Relaxed structures: Fm-3m Ag(111) on Fd-3m MgRh2O4(111)

8 cells of Ag(111) on 2 of MgRh2O4(111), with [10-1] along [1-10]; the film is strained by +4.4% and +4.4% in the plane and −3.4% along its normal. The learned potential PET-MAD placed the film on the substrate, for up to three pairs of terminations. DFT then relaxed up to 6 Å on each side of the interface, with the rest of the substrate held and the rest of the film rigid, and the same atoms of each slab alone.

The interface (40 Ag, 20 Mg, 80 O and 40 Rh atoms), relaxed in r2SCAN+rVV10:
180
Lattice="-3.0145 5.2213 0 -9.0435 -5.2213 0 0 0 50.4" pbc="T T F"
Rh -9.069 1.723 7.679
Mg -6.007 0.012 8.725
Mg -0.046 -0.027 8.736
O -6.039 -1.905 8.933
O -7.681 0.941 8.933
O -7.408 -4.278 8.959
O -9.046 -1.744 9.146
O -4.447 0.912 9.146
O -1.597 0.927 9.141
O -3.009 3.373 9.145
O -6.027 3.478 9.164
Rh -7.544 -2.613 10.162
Rh -9.047 -0.006 10.159
Rh -3.012 0.007 10.174
Rh -7.536 2.609 10.157
Rh -4.514 2.606 10.176
Rh -1.516 2.603 10.173
O -7.657 -0.939 11.333
O -9.051 1.735 11.286
O -3.011 1.739 11.307
O -9.008 -3.344 11.362
O -4.428 -0.971 11.357
O -10.413 -0.909 11.361
O -6.07 1.869 11.358
O -4.632 4.286 11.377
Mg -6.025 0.002 12.042
Mg -3.017 5.219 12.03
Rh -9.043 -1.741 12.637
Rh -6.028 3.48 12.634
Mg -6.029 -3.481 13.259
Mg -3.015 1.74 13.259
O -10.436 -2.544 13.921
O -7.652 -2.544 13.921
O -4.407 -2.544 13.921
O -9.043 -0.133 13.921
O -3.015 -0.133 13.921
O -4.637 2.677 13.921
O -6.029 0 14.015
O 0 0 14.015
Rh -9.043 -3.481 15.105
Rh -10.551 -0.87 15.105
Rh -7.536 -0.87 15.105
Rh -4.522 -0.87 15.105
Rh -1.507 -0.87 15.105
Rh -6.029 1.74 15.105
O -9.043 -1.74 16.194
O -3.014 -1.74 16.194
O -7.651 -4.418 16.288
O -6.029 -1.607 16.288
O -7.421 0.804 16.288
O -4.637 0.804 16.288
O -1.392 0.804 16.288
O -3.014 3.614 16.288
Mg -6.029 -3.481 16.951
Mg -3.015 1.74 16.951
Rh -6.029 0 17.566
Rh 0 0 17.566
Mg -9.043 -1.74 18.181
Mg -3.014 -1.74 18.181
O -9.043 -3.614 18.844
O -10.666 -0.804 18.844
O -7.421 -0.804 18.844
O -4.637 -0.804 18.844
O -1.392 -0.804 18.844
O -6.029 1.607 18.844
O -6.029 -3.481 18.938
O -3.015 1.74 18.938
Rh -7.536 -4.351 20.027
Rh -6.029 -1.74 20.027
Rh -7.536 0.87 20.027
Rh -4.522 0.87 20.027
Rh -1.507 0.87 20.027
Rh -3.015 3.481 20.027
O -6.029 0 21.117
O 0 0 21.117
O -7.421 -2.677 21.211
O -4.637 -2.677 21.211
O -9.043 0.133 21.211
O -3.015 0.133 21.211
O -4.407 2.544 21.211
O -1.623 2.544 21.211
Mg -9.043 -1.74 21.873
Mg -3.014 -1.74 21.873
Rh -6.029 -3.481 22.489
Rh -3.015 1.74 22.489
Mg -6.029 0 23.104
Mg 0 0 23.104
O -7.421 -4.285 23.766
O -6.029 -1.873 23.766
O -7.652 0.937 23.766
O -4.407 0.937 23.766
O -1.623 0.937 23.766
O -3.015 3.348 23.766
O -9.043 -1.74 23.86
O -3.014 -1.74 23.86
Rh -7.536 -2.611 24.95
Rh -4.522 -2.611 24.95
Rh -9.043 0 24.95
Rh -3.015 0 24.95
Rh -4.522 2.611 24.95
Rh -1.507 2.611 24.95
O -6.029 -3.481 26.04
O -3.015 1.74 26.04
O -9.043 -3.348 26.134
O -10.436 -0.937 26.134
O -7.652 -0.937 26.134
O -4.407 -0.937 26.134
O -1.622 -0.937 26.134
O -6.029 1.874 26.134
Mg -6.032 -0.001 26.77
Mg -9.041 -5.219 26.851
Rh -9.06 -1.748 27.436
Rh -6.01 3.488 27.405
Mg -6.053 -3.495 28.012
Mg -2.988 1.757 27.992
O -7.419 2.657 28.647
O -7.682 -2.572 28.711
O -9.073 -0.139 28.721
O -2.961 -0.113 28.683
O -6.04 -0.013 28.732
O -4.6 2.707 28.691
O -10.44 -2.545 28.76
O -9.024 -5.207 28.859
Rh -4.505 -0.884 29.799
Rh -6.02 1.738 29.825
Rh -7.537 -0.885 29.858
Rh -9.034 -3.487 29.983
Rh -10.549 -0.856 29.977
Rh -1.487 -0.855 29.952
O -3.034 -1.751 30.904
O -6.002 -1.631 30.899
O -4.64 0.777 30.908
O -9.021 -1.725 30.992
O -7.354 0.773 30.984
O -7.594 -4.384 31.059
O -1.392 0.802 31.101
O -3.016 3.625 31.087
Mg -3.035 1.737 31.183
Mg -8.957 1.745 31.391
Rh -5.912 -0.071 32.339
Ag -9.074 -1.682 33.334
Ag -3.466 -1.555 33.273
Ag -3.026 3.685 33.406
Ag -7.718 -4.37 33.454
Ag -1.583 0.896 33.495
Ag -4.559 1.475 33.841
Ag -6.295 -2.018 33.919
Ag -7.78 0.869 33.874
Ag -1.621 -0.929 35.727
Ag -9.144 -3.487 35.77
Ag -10.677 -0.902 35.765
Ag -4.615 -0.725 35.784
Ag -7.741 -0.919 35.944
Ag -2.945 1.77 35.9
Ag -6.238 1.874 35.925
Ag -6.269 -3.613 36.012
Ag -7.671 -2.618 38.135
Ag -4.656 -2.618 38.135
Ag -9.178 -0.008 38.135
Ag -6.164 -0.008 38.135
Ag -3.149 -0.008 38.135
Ag -0.135 -0.008 38.135
Ag -4.656 2.603 38.135
Ag -1.642 2.603 38.135
Ag -7.671 -4.362 40.404
Ag -9.178 -1.751 40.404
Ag -6.163 -1.751 40.404
Ag -3.149 -1.751 40.404
Ag -7.671 0.86 40.404
Ag -4.656 0.86 40.404
Ag -1.642 0.86 40.404
Ag -3.149 3.47 40.404
Ag -9.179 -3.489 42.67
Ag -6.165 -3.489 42.67
Ag -10.687 -0.878 42.67
Ag -7.672 -0.878 42.67
Ag -4.657 -0.878 42.67
Ag -1.643 -0.878 42.67
Ag -6.165 1.732 42.67
Ag -3.15 1.732 42.67

The slab of Fd-3m MgRh2O4(111) alone (20 Mg, 80 O and 40 Rh atoms), relaxed in r2SCAN+rVV10:
140
Lattice="-3.0145 5.2213 0 -9.0435 -5.2213 0 0 0 38.4" pbc="T T F"
Rh -9.069 1.723 6.854
Mg -6.007 0.012 7.899
Mg -0.046 -0.027 7.91
O -7.408 -4.278 8.134
O -6.039 -1.905 8.108
O -7.681 0.941 8.108
O -9.046 -1.744 8.32
O -4.447 0.912 8.321
O -1.597 0.927 8.316
O -3.009 3.373 8.319
O -6.027 3.478 8.338
Rh -7.544 -2.613 9.337
Rh -9.047 -0.006 9.334
Rh -3.012 0.007 9.349
Rh -7.536 2.609 9.332
Rh -1.516 2.603 9.348
Rh -4.514 2.606 9.351
O -9.008 -3.344 10.537
O -4.428 -0.971 10.531
O -10.413 -0.909 10.536
O -7.657 -0.939 10.508
O -9.051 1.735 10.461
O -3.011 1.739 10.482
O -6.07 1.869 10.533
O -4.632 4.286 10.551
Mg -6.025 0.002 11.216
Mg -3.017 5.219 11.205
Rh -9.043 -1.741 11.812
Rh -6.028 3.48 11.809
Mg -6.029 -3.481 12.434
Mg -3.015 1.74 12.434
O -10.436 -2.544 13.096
O -7.652 -2.544 13.096
O -4.407 -2.544 13.096
O -9.043 -0.133 13.096
O -3.015 -0.133 13.096
O -4.637 2.677 13.096
O -6.029 0 13.19
O 0 0 13.19
Rh -9.043 -3.481 14.28
Rh -10.551 -0.87 14.28
Rh -7.536 -0.87 14.28
Rh -4.522 -0.87 14.28
Rh -1.507 -0.87 14.28
Rh -6.029 1.74 14.28
O -9.043 -1.74 15.369
O -3.014 -1.74 15.369
O -7.651 -4.418 15.463
O -6.029 -1.607 15.463
O -7.421 0.804 15.463
O -4.637 0.804 15.463
O -1.392 0.804 15.463
O -3.014 3.614 15.463
Mg -6.029 -3.481 16.125
Mg -3.015 1.74 16.125
Rh -6.029 0 16.741
Rh 0 0 16.741
Mg -9.043 -1.74 17.356
Mg -3.014 -1.74 17.356
O -9.043 -3.614 18.019
O -10.666 -0.804 18.019
O -7.421 -0.804 18.019
O -4.637 -0.804 18.019
O -1.392 -0.804 18.019
O -6.029 1.607 18.019
O -6.029 -3.481 18.113
O -3.015 1.74 18.113
Rh -7.536 -4.351 19.202
Rh -6.029 -1.74 19.202
Rh -7.536 0.87 19.202
Rh -4.522 0.87 19.202
Rh -1.507 0.87 19.202
Rh -3.015 3.481 19.202
O -6.029 0 20.292
O 0 0 20.292
O -7.421 -2.677 20.386
O -4.637 -2.677 20.386
O -9.043 0.133 20.386
O -3.015 0.133 20.386
O -4.407 2.544 20.386
O -1.623 2.544 20.386
Mg -9.043 -1.74 21.048
Mg -3.014 -1.74 21.048
Rh -6.029 -3.481 21.664
Rh -3.015 1.74 21.664
Mg -6.029 0 22.279
Mg 0 0 22.279
O -7.421 -4.285 22.941
O -6.029 -1.873 22.941
O -7.652 0.937 22.941
O -4.407 0.937 22.941
O -1.623 0.937 22.941
O -3.015 3.348 22.941
O -9.043 -1.74 23.035
O -3.014 -1.74 23.035
Rh -7.536 -2.611 24.125
Rh -4.522 -2.611 24.125
Rh -9.043 0 24.125
Rh -3.015 0 24.125
Rh -4.522 2.611 24.125
Rh -1.507 2.611 24.125
O -6.029 -3.481 25.214
O -3.015 1.74 25.214
O -9.043 -3.348 25.308
O -10.436 -0.937 25.308
O -7.652 -0.937 25.308
O -4.407 -0.937 25.308
O -1.622 -0.937 25.308
O -6.029 1.874 25.308
Mg -6.03 0 25.996
Mg 0 0 25.973
Rh -9.044 -1.741 26.595
Rh -3.013 -1.739 26.591
Mg -6.032 -3.482 27.182
Mg -3.014 1.741 27.183
O -10.444 -2.548 27.855
O -7.636 -2.522 27.878
O -4.402 -2.541 27.89
O -9.017 -0.13 27.878
O -3.044 -0.132 27.873
O -0.001 0 27.934
O -4.651 2.652 27.873
O -6.031 0 27.979
Rh -9.051 -3.486 29.062
Rh -10.56 -0.873 29.062
Rh -7.547 -0.876 29.08
Rh -4.513 -0.874 29.073
Rh -1.503 -0.867 29.059
Rh -6.028 1.752 29.072
O -7.623 -4.401 30.056
O -9.055 -1.746 30.089
O -3.005 -1.734 30.093
O -1.43 0.816 30.055
O -3.024 3.577 30.055
O -6.027 -1.602 30.267
O -7.416 0.803 30.268
O -4.66 0.791 30.27
Mg -6.054 -3.495 30.505
Mg -2.996 1.752 30.488
Rh -5.994 0.023 31.56

The strained slab of Fm-3m Ag(111) alone (40 Ag atoms), relaxed in r2SCAN+rVV10:
40
Lattice="-3.0145 5.2213 0 -9.0435 -5.2213 0 0 0 22.4" pbc="T T F"
Ag -7.67 -4.347 6.669
Ag -9.177 -1.734 6.669
Ag -6.163 -1.731 6.669
Ag -3.151 -1.734 6.67
Ag -7.67 0.878 6.67
Ag -4.659 0.878 6.668
Ag -1.641 0.873 6.671
Ag -3.149 3.484 6.67
Ag -9.176 -3.475 8.929
Ag -6.162 -3.472 8.93
Ag -10.683 -0.863 8.928
Ag -7.669 -0.862 8.93
Ag -4.656 -0.863 8.93
Ag -1.64 -0.865 8.931
Ag -6.162 1.747 8.932
Ag -3.147 1.744 8.932
Ag -7.669 -2.606 11.197
Ag -4.655 -2.606 11.197
Ag -9.177 0.005 11.197
Ag -6.162 0.005 11.197
Ag -3.148 0.005 11.197
Ag -0.133 0.005 11.197
Ag -4.655 2.616 11.197
Ag -1.64 2.616 11.197
Ag -7.669 -4.349 13.466
Ag -9.177 -1.738 13.466
Ag -6.162 -1.738 13.466
Ag -3.147 -1.738 13.466
Ag -7.669 0.872 13.466
Ag -4.655 0.872 13.466
Ag -1.64 0.872 13.466
Ag -3.147 3.483 13.466
Ag -9.178 -3.477 15.732
Ag -6.163 -3.477 15.732
Ag -10.685 -0.866 15.732
Ag -7.671 -0.866 15.732
Ag -4.656 -0.866 15.732
Ag -1.642 -0.866 15.732
Ag -6.163 1.745 15.732
Ag -3.149 1.745 15.732
